Relaxed structures from a DFT study of HCOO adsorbed on Rh(111) precovered with 9.9 CO per nm²

They can include metastable forms and reference structures, such as a clean host or a free molecule. Learned potentials proposed many of the starting structures, and made any amorphous part.

A slab (C11HO12Rh64), relaxed in rev-vdW-DF2 with the first 32 atoms held:
88
Lattice="10.7803 0 0 -5.3901 9.336 0 0 0 22.5" pbc="T T F"
Rh 0 1.556 6
Rh 2.695 1.556 6
Rh 5.39 1.556 6
Rh 8.085 1.556 6
Rh -1.347 3.89 6
Rh 1.347 3.89 6
Rh 4.043 3.89 6
Rh 6.738 3.89 6
Rh -2.695 6.224 6
Rh 0 6.224 6
Rh 2.695 6.224 6
Rh 5.39 6.224 6
Rh -4.043 8.558 6
Rh -1.348 8.558 6
Rh 1.348 8.558 6
Rh 4.043 8.558 6
Rh 1.347 0.778 8.2
Rh 4.043 0.778 8.2
Rh 6.738 0.778 8.2
Rh 9.433 0.778 8.2
Rh 0 3.112 8.2
Rh 2.695 3.112 8.2
Rh 5.39 3.112 8.2
Rh 8.085 3.112 8.2
Rh -1.347 5.446 8.2
Rh 1.347 5.446 8.2
Rh 4.043 5.446 8.2
Rh 6.738 5.446 8.2
Rh -2.695 7.78 8.2
Rh 0 7.78 8.2
Rh 2.695 7.78 8.2
Rh 5.39 7.78 8.2
Rh 2.686 0 10.367
Rh 5.399 0 10.378
Rh 8.078 0.004 10.383
Rh 1.336 2.339 10.353
Rh 4.049 2.341 10.385
Rh 6.736 2.339 10.364
Rh 9.425 2.336 10.38
Rh -2.695 4.666 10.376
Rh -0.02 4.663 10.355
Rh 2.7 4.659 10.364
Rh 5.386 4.667 10.382
Rh -1.357 7.011 10.352
Rh 1.346 7.006 10.378
Rh 4.014 7.003 10.393
Rh 6.727 7.008 10.375
Rh 5.391 9.328 10.376
Rh 1.337 3.87 12.543
Rh -0.007 6.221 12.547
Rh -0.006 1.548 12.641
Rh 8.09 1.548 12.632
Rh 5.394 1.557 12.642
Rh 4.015 3.921 12.558
Rh 6.736 3.903 12.635
Rh -2.699 6.215 12.636
Rh 2.65 6.167 12.603
Rh -1.339 8.563 12.615
Rh 2.715 1.549 12.651
Rh -1.325 3.901 12.668
Rh 5.389 6.227 12.681
Rh 1.357 8.521 12.67
Rh -4.024 8.562 12.66
Rh 4.046 8.561 12.667
C 1.369 2.339 14.016
C -1.323 7.011 14.002
C 9.434 0.852 14.102
C 4.079 0.983 14.114
C 6.699 2.379 14.072
C 6.713 5.407 14.104
C 4.469 7.269 14.152
C -1.25 3.968 14.519
C 1.398 8.476 14.523
C -3.875 8.652 14.509
O 3.93 4.036 14.637
O 2.251 5.558 14.62
O 6.736 2.367 15.248
O 1.363 2.475 15.192
C 3.056 4.759 15.197
O -1.222 6.978 15.18
O 4.084 0.913 15.285
O 9.433 0.866 15.278
O 6.755 5.418 15.279
O 4.374 7.227 15.32
O -1.208 3.999 15.664
O 1.432 8.461 15.669
O -3.792 8.7 15.651
H 2.981 4.682 16.295

A slab (C11HO12Rh64), relaxed in rev-vdW-DF2 with the first 32 atoms held:
88
Lattice="10.7803 0 0 -5.3901 9.336 0 0 0 22.5" pbc="T T F"
Rh 0 1.556 6
Rh 2.695 1.556 6
Rh 5.39 1.556 6
Rh 8.085 1.556 6
Rh -1.347 3.89 6
Rh 1.347 3.89 6
Rh 4.043 3.89 6
Rh 6.738 3.89 6
Rh -2.695 6.224 6
Rh 0 6.224 6
Rh 2.695 6.224 6
Rh 5.39 6.224 6
Rh -4.043 8.558 6
Rh -1.348 8.558 6
Rh 1.348 8.558 6
Rh 4.043 8.558 6
Rh 1.347 0.778 8.2
Rh 4.043 0.778 8.2
Rh 6.738 0.778 8.2
Rh 9.433 0.778 8.2
Rh 0 3.112 8.2
Rh 2.695 3.112 8.2
Rh 5.39 3.112 8.2
Rh 8.085 3.112 8.2
Rh -1.347 5.446 8.2
Rh 1.347 5.446 8.2
Rh 4.043 5.446 8.2
Rh 6.738 5.446 8.2
Rh -2.695 7.78 8.2
Rh 0 7.78 8.2
Rh 2.695 7.78 8.2
Rh 5.39 7.78 8.2
Rh 2.701 0.006 10.385
Rh 5.388 0.005 10.364
Rh 8.076 0.001 10.38
Rh 10.768 0.004 10.353
Rh 1.352 2.325 10.365
Rh 4.038 2.333 10.383
Rh 6.737 2.332 10.376
Rh 9.412 2.329 10.355
Rh -0.002 4.671 10.379
Rh 2.666 4.669 10.393
Rh 5.379 4.673 10.375
Rh 8.076 4.676 10.352
Rh -1.339 7.001 10.378
Rh 1.339 7.005 10.383
Rh 4.043 6.994 10.376
Rh 6.728 7.001 10.367
Rh -0.012 1.534 12.543
Rh -1.356 3.887 12.548
Rh 2.666 1.585 12.559
Rh 5.386 1.567 12.635
Rh 1.302 3.832 12.605
Rh 6.732 3.88 12.636
Rh -2.688 6.23 12.618
Rh -4.025 8.55 12.648
Rh 1.351 8.549 12.631
Rh 4.034 8.549 12.64
Rh -1.346 8.558 12.641
Rh 8.106 1.566 12.668
Rh 4.039 3.891 12.681
Rh 0.008 6.186 12.67
Rh 2.696 6.226 12.666
Rh 5.406 6.226 12.658
C 0.018 -0.001 14.015
C -2.674 4.675 14.004
C 5.343 0.045 14.072
C 5.364 3.073 14.104
C 2.692 7.85 14.101
C -2.662 7.964 14.11
C 3.111 4.929 14.15
C 8.177 1.63 14.519
C 0.047 6.141 14.524
C 5.549 6.311 14.509
O 2.579 1.695 14.638
O 0.898 3.215 14.622
O 5.381 0.031 15.248
O 0.013 0.132 15.191
C 1.704 2.416 15.199
O -2.574 4.641 15.181
O 5.405 3.084 15.28
O 3.014 4.887 15.318
O -2.657 7.899 15.282
O 2.692 7.865 15.278
O 8.216 1.659 15.664
O 0.08 6.125 15.669
O 5.628 6.357 15.651
H 1.629 2.339 16.297

A slab (C11HO12Rh64), relaxed in rev-vdW-DF2 with the first 32 atoms held:
88
Lattice="10.7803 0 0 -5.3901 9.336 0 0 0 22.5" pbc="T T F"
Rh 0 1.556 6
Rh 2.695 1.556 6
Rh 5.39 1.556 6
Rh 8.085 1.556 6
Rh -1.347 3.89 6
Rh 1.347 3.89 6
Rh 4.043 3.89 6
Rh 6.738 3.89 6
Rh -2.695 6.224 6
Rh 0 6.224 6
Rh 2.695 6.224 6
Rh 5.39 6.224 6
Rh -4.043 8.558 6
Rh -1.348 8.558 6
Rh 1.348 8.558 6
Rh 4.043 8.558 6
Rh 1.347 0.778 8.2
Rh 4.043 0.778 8.2
Rh 6.738 0.778 8.2
Rh 9.433 0.778 8.2
Rh 0 3.112 8.2
Rh 2.695 3.112 8.2
Rh 5.39 3.112 8.2
Rh 8.085 3.112 8.2
Rh -1.347 5.446 8.2
Rh 1.347 5.446 8.2
Rh 4.043 5.446 8.2
Rh 6.738 5.446 8.2
Rh -2.695 7.78 8.2
Rh 0 7.78 8.2
Rh 2.695 7.78 8.2
Rh 5.39 7.78 8.2
Rh 2.694 0.004 10.382
Rh 8.078 0.005 10.383
Rh 10.765 0.024 10.393
Rh 1.357 2.334 10.365
Rh 4.04 2.325 10.385
Rh 6.742 2.327 10.378
Rh 9.429 2.334 10.379
Rh -0.006 4.688 10.355
Rh 2.685 4.676 10.352
Rh 5.386 4.676 10.367
Rh 8.073 4.672 10.352
Rh -1.346 7.003 10.376
Rh 1.342 7.008 10.38
Rh 4.049 7.005 10.376
Rh 6.727 7.008 10.375
Rh -0.005 9.335 10.364
Rh -1.35 3.897 12.548
Rh 1.359 3.91 12.542
Rh 0.027 1.624 12.605
Rh 2.655 1.565 12.558
Rh 5.391 1.552 12.64
Rh 4.057 3.877 12.648
Rh 6.735 3.879 12.619
Rh -2.69 6.231 12.636
Rh 2.698 6.234 12.641
Rh -1.36 8.554 12.635
Rh 1.357 8.557 12.631
Rh 8.122 1.566 12.67
Rh 0.001 6.199 12.668
Rh 5.395 6.207 12.659
Rh -4.047 8.559 12.681
Rh 4.041 8.554 12.667
C 2.702 4.646 14.015
C 8.087 4.645 14.004
C 5.327 0.016 14.071
C 5.251 2.989 14.109
C 2.63 7.745 14.101
C -2.674 7.82 14.104
C 5.372 8.831 14.153
C 8.181 1.554 14.524
C 5.391 6.034 14.509
C -0.018 6.102 14.519
O 2.515 1.583 14.637
O 0.355 2.268 14.624
C 1.451 1.972 15.199
O -2.612 4.575 15.182
O 2.583 4.583 15.191
O -0.032 9.325 15.247
O 5.307 3.015 15.282
O 2.617 7.736 15.278
O -2.662 7.779 15.279
O 5.358 8.933 15.321
O 8.21 1.535 15.669
O 5.39 5.938 15.651
O -0.024 6.052 15.664
H 1.48 2.071 16.298

A slab (C11HO12Rh64), relaxed in rev-vdW-DF2 with the first 32 atoms held:
88
Lattice="10.7803 0 0 -5.3901 9.336 0 0 0 22.5" pbc="T T F"
Rh 0 1.556 6
Rh 2.695 1.556 6
Rh 5.39 1.556 6
Rh 8.085 1.556 6
Rh -1.347 3.89 6
Rh 1.347 3.89 6
Rh 4.043 3.89 6
Rh 6.738 3.89 6
Rh -2.695 6.224 6
Rh 0 6.224 6
Rh 2.695 6.224 6
Rh 5.39 6.224 6
Rh -4.043 8.558 6
Rh -1.348 8.558 6
Rh 1.348 8.558 6
Rh 4.043 8.558 6
Rh 1.347 0.778 8.2
Rh 4.043 0.778 8.2
Rh 6.738 0.778 8.2
Rh 9.433 0.778 8.2
Rh 0 3.112 8.2
Rh 2.695 3.112 8.2
Rh 5.39 3.112 8.2
Rh 8.085 3.112 8.2
Rh -1.347 5.446 8.2
Rh 1.347 5.446 8.2
Rh 4.043 5.446 8.2
Rh 6.738 5.446 8.2
Rh -2.695 7.78 8.2
Rh 0 7.78 8.2
Rh 2.695 7.78 8.2
Rh 5.39 7.78 8.2
Rh -0.006 0.024 10.393
Rh 2.692 0.005 10.385
Rh 5.378 -0.001 10.363
Rh 8.077 0.005 10.381
Rh 1.348 2.333 10.377
Rh 4.034 2.329 10.38
Rh 6.74 2.323 10.384
Rh 9.421 2.339 10.366
Rh -0.002 4.689 10.354
Rh 2.689 4.674 10.352
Rh 5.383 4.677 10.368
Rh 8.075 4.676 10.352
Rh -1.346 7.007 10.378
Rh 1.341 7.005 10.376
Rh 4.047 7.006 10.373
Rh 6.725 7.009 10.379
Rh -1.362 3.913 12.538
Rh -0.043 1.63 12.611
Rh 5.389 1.554 12.636
Rh 8.114 1.563 12.565
Rh 1.349 3.901 12.553
Rh 4.045 3.882 12.63
Rh 6.722 3.876 12.635
Rh -2.697 6.235 12.637
Rh 2.692 6.235 12.636
Rh -1.362 8.556 12.633
Rh 1.353 8.558 12.638
Rh 2.652 1.57 12.659
Rh 0.001 6.202 12.666
Rh 5.382 6.21 12.665
Rh -4.047 8.562 12.674
Rh 4.041 8.556 12.672
C 2.686 4.644 14.012
C 8.072 4.652 14.008
C 5.437 0.022 14.072
C 5.479 3.01 14.1
C -2.663 7.746 14.098
C 2.647 7.835 14.106
C 5.401 8.841 14.151
C 2.572 1.555 14.513
C 5.369 6.045 14.514
C 0 6.111 14.518
O 8.243 1.59 14.643
O -0.376 2.272 14.628
O 5.406 0.001 15.248
C 9.308 1.979 15.203
O -2.597 4.587 15.184
O 2.602 4.585 15.189
O 5.441 3.031 15.274
O -2.645 7.736 15.275
O 2.642 7.79 15.281
O 5.399 8.944 15.319
O 2.538 1.536 15.658
O 5.368 5.954 15.657
O 0.002 6.066 15.663
H 9.28 2.081 16.302
